Relaxed structures: Fm-3m LaSb(100) on P63/mmc WSe2(0001)

5 cells of LaSb(100) on 12 of WSe2(0001), with [001] along [11-20]; the film is strained by +4.9% and +0.9% in the plane and −0.5% along its normal. The learned potential PET-MAD placed the film on the substrate, for up to three pairs of terminations. DFT then relaxed up to 6 Å on each side of the interface, with the rest of the substrate held and the rest of the film rigid, and the same atoms of each slab alone.

The interface (20 La, 20 Sb, 96 Se and 48 W atoms), relaxed in r2SCAN+rVV10:
184
Lattice="6.5986 0 0 -3.2993 17.1438 0 0 0 50.4" pbc="T T F"
Se 1.656 0.946 7.153
Se 4.955 0.946 7.153
Se 0.006 3.803 7.153
Se 3.306 3.803 7.153
Se 1.656 6.66 7.153
Se 4.955 6.66 7.153
Se 0.006 9.517 7.153
Se 3.306 9.517 7.153
Se -1.643 12.375 7.153
Se 1.656 12.375 7.153
Se 0.006 15.232 7.153
Se 3.306 15.232 7.153
W 0.004 1.898 8.817
W 3.303 1.898 8.817
W 1.653 4.755 8.817
W 4.953 4.755 8.817
W 0.004 7.613 8.817
W 3.303 7.613 8.817
W -1.646 10.47 8.817
W 1.653 10.47 8.817
W 0.004 13.327 8.817
W 3.303 13.327 8.817
W -1.646 16.185 8.817
W 1.653 16.185 8.817
Se 1.653 0.945 10.477
Se 4.953 0.945 10.477
Se 0.004 3.802 10.477
Se 3.303 3.802 10.477
Se 1.653 6.66 10.477
Se 4.953 6.66 10.477
Se 0.004 9.517 10.477
Se 3.303 9.517 10.477
Se -1.646 12.374 10.477
Se 1.654 12.374 10.477
Se 0.004 15.232 10.477
Se 3.303 15.232 10.477
Se 0 1.905 13.793
Se 3.299 1.905 13.793
Se 1.65 4.762 13.793
Se 4.949 4.762 13.793
Se 0 7.619 13.793
Se 3.299 7.619 13.793
Se -1.65 10.477 13.793
Se 1.65 10.477 13.793
Se 0 13.334 13.793
Se 3.299 13.334 13.793
Se -1.65 16.191 13.793
Se 1.65 16.191 13.793
W 1.65 0.952 15.459
W 4.949 0.952 15.459
W 0 3.81 15.459
W 3.299 3.81 15.459
W 1.65 6.667 15.459
W 4.949 6.667 15.459
W 0 9.524 15.459
W 3.299 9.524 15.459
W -1.65 12.382 15.459
W 1.65 12.382 15.459
W 0 15.239 15.459
W 3.299 15.239 15.459
Se 0 1.905 17.125
Se 3.299 1.905 17.125
Se 1.65 4.762 17.125
Se 4.949 4.762 17.125
Se 0 7.619 17.125
Se 3.299 7.619 17.125
Se -1.65 10.477 17.125
Se 1.65 10.477 17.125
Se 0 13.334 17.125
Se 3.299 13.334 17.125
Se -1.65 16.191 17.125
Se 1.65 16.191 17.125
Se 1.65 0.952 20.335
Se 4.949 0.952 20.335
Se 0 3.81 20.335
Se 3.299 3.81 20.335
Se 1.65 6.667 20.335
Se 4.949 6.667 20.335
Se 0 9.524 20.335
Se 3.299 9.524 20.335
Se -1.65 12.382 20.335
Se 1.65 12.382 20.335
Se 0 15.239 20.335
Se 3.299 15.239 20.335
W 0 1.905 22.001
W 3.299 1.905 22.001
W 1.65 4.762 22.001
W 4.949 4.762 22.001
W 0 7.619 22.001
W 3.299 7.619 22.001
W -1.65 10.477 22.001
W 1.65 10.477 22.001
W 0 13.334 22.001
W 3.299 13.334 22.001
W -1.65 16.191 22.001
W 1.65 16.191 22.001
Se 1.65 0.952 23.667
Se 4.949 0.952 23.667
Se 0 3.81 23.667
Se 3.299 3.81 23.667
Se 1.65 6.667 23.667
Se 4.949 6.667 23.667
Se 0 9.524 23.667
Se 3.299 9.524 23.667
Se -1.65 12.382 23.667
Se 1.65 12.382 23.667
Se 0 15.239 23.667
Se 3.299 15.239 23.667
Se -0.009 1.916 26.894
Se 3.322 1.917 26.896
Se 1.656 4.774 26.894
Se 4.955 4.792 26.929
Se 0.002 7.636 26.936
Se 3.31 7.636 26.937
Se -1.643 10.475 26.936
Se 0.021 13.328 26.927
Se 3.291 13.327 26.925
Se -1.643 16.176 26.877
Se 1.655 16.203 26.928
Se 1.656 10.482 26.956
W 1.656 0.951 28.523
W 4.956 0.972 28.593
W 0.017 3.815 28.566
W 3.294 3.816 28.569
W 1.656 6.663 28.581
W 4.956 6.689 28.611
W 0.004 9.53 28.614
W 3.307 9.531 28.614
W -1.643 12.393 28.574
W 1.657 12.385 28.626
W -0.006 15.244 28.575
W 3.318 15.243 28.572
Se 0.039 1.909 30.234
Se 3.275 1.909 30.237
Se 1.655 4.754 30.227
Se -1.644 16.216 30.202
Se 4.956 4.758 30.258
Se 0.025 7.618 30.281
Se 3.287 7.619 30.281
Se -1.643 10.508 30.271
Se 1.656 10.471 30.299
Se -0.012 13.351 30.271
Se 3.325 13.353 30.269
Se 1.657 16.2 30.259
La 1.704 8.95 33.544
La -1.596 12.38 33.51
La 1.703 2.087 33.565
Sb 5 2.088 33.567
Sb 1.705 5.542 33.577
La 5.002 5.518 33.592
Sb -1.596 8.933 33.556
Sb 1.702 12.384 33.571
Sb -1.595 15.791 33.575
La 1.701 15.798 33.613
Sb 1.703 2.087 36.773
La 5.002 2.092 36.767
La 1.703 5.52 36.778
Sb 5.002 5.517 36.793
Sb 1.703 8.946 36.769
La -1.596 8.957 36.76
Sb -1.597 12.375 36.755
La 1.703 12.368 36.76
La -1.596 15.795 36.783
Sb 1.703 15.808 36.804
Sb 4.998 2.089 39.999
Sb 1.699 5.518 39.999
Sb -1.601 8.946 39.999
Sb 1.699 12.375 39.999
Sb -1.601 15.804 39.999
La 1.705 2.09 40.054
La 5.004 5.519 40.054
La 1.705 8.948 40.054
La -1.594 12.376 40.054
La 1.705 15.805 40.054
La 5.004 2.091 43.127
La 1.705 5.519 43.127
La -1.594 8.948 43.127
La 1.705 12.377 43.127
La -1.594 15.806 43.127
Sb 1.706 2.089 43.299
Sb 5.005 5.518 43.299
Sb 1.705 8.947 43.299
Sb -1.594 12.376 43.299
Sb 1.706 15.804 43.299

The strained slab of Fm-3m LaSb(100) alone (20 La and 20 Sb atoms), relaxed in r2SCAN+rVV10:
40
Lattice="6.5986 0 0 -3.2993 17.1438 0 0 0 23.04" pbc="T T F"
Sb 5.001 2.086 6.623
Sb 1.701 5.514 6.623
Sb -1.598 8.943 6.623
Sb 1.701 12.372 6.623
Sb -1.598 15.8 6.623
La 1.701 2.085 6.761
La 5 5.514 6.761
La 1.701 8.942 6.761
La -1.598 12.371 6.761
La 1.701 15.8 6.761
Sb 1.701 2.084 9.92
La 5 2.082 9.874
La 1.701 5.511 9.874
Sb 5 5.513 9.92
La -1.598 8.94 9.874
Sb 1.7 8.942 9.92
Sb -1.599 12.371 9.92
La 1.701 12.368 9.874
La -1.598 15.797 9.874
Sb 1.7 15.799 9.92
Sb 4.995 2.078 13.117
Sb 1.696 5.507 13.117
Sb -1.603 8.936 13.117
Sb 1.696 12.364 13.117
Sb -1.603 15.793 13.117
La 1.702 2.08 13.173
La 5.002 5.508 13.173
La 1.702 8.937 13.173
La -1.597 12.366 13.173
La 1.702 15.795 13.173
La 5.002 2.08 16.246
La 1.702 5.509 16.246
La -1.597 8.938 16.246
La 1.702 12.366 16.246
La -1.597 15.795 16.246
Sb 1.703 2.079 16.418
Sb 5.002 5.508 16.418
Sb 1.703 8.936 16.418
Sb -1.596 12.365 16.418
Sb 1.703 15.794 16.418
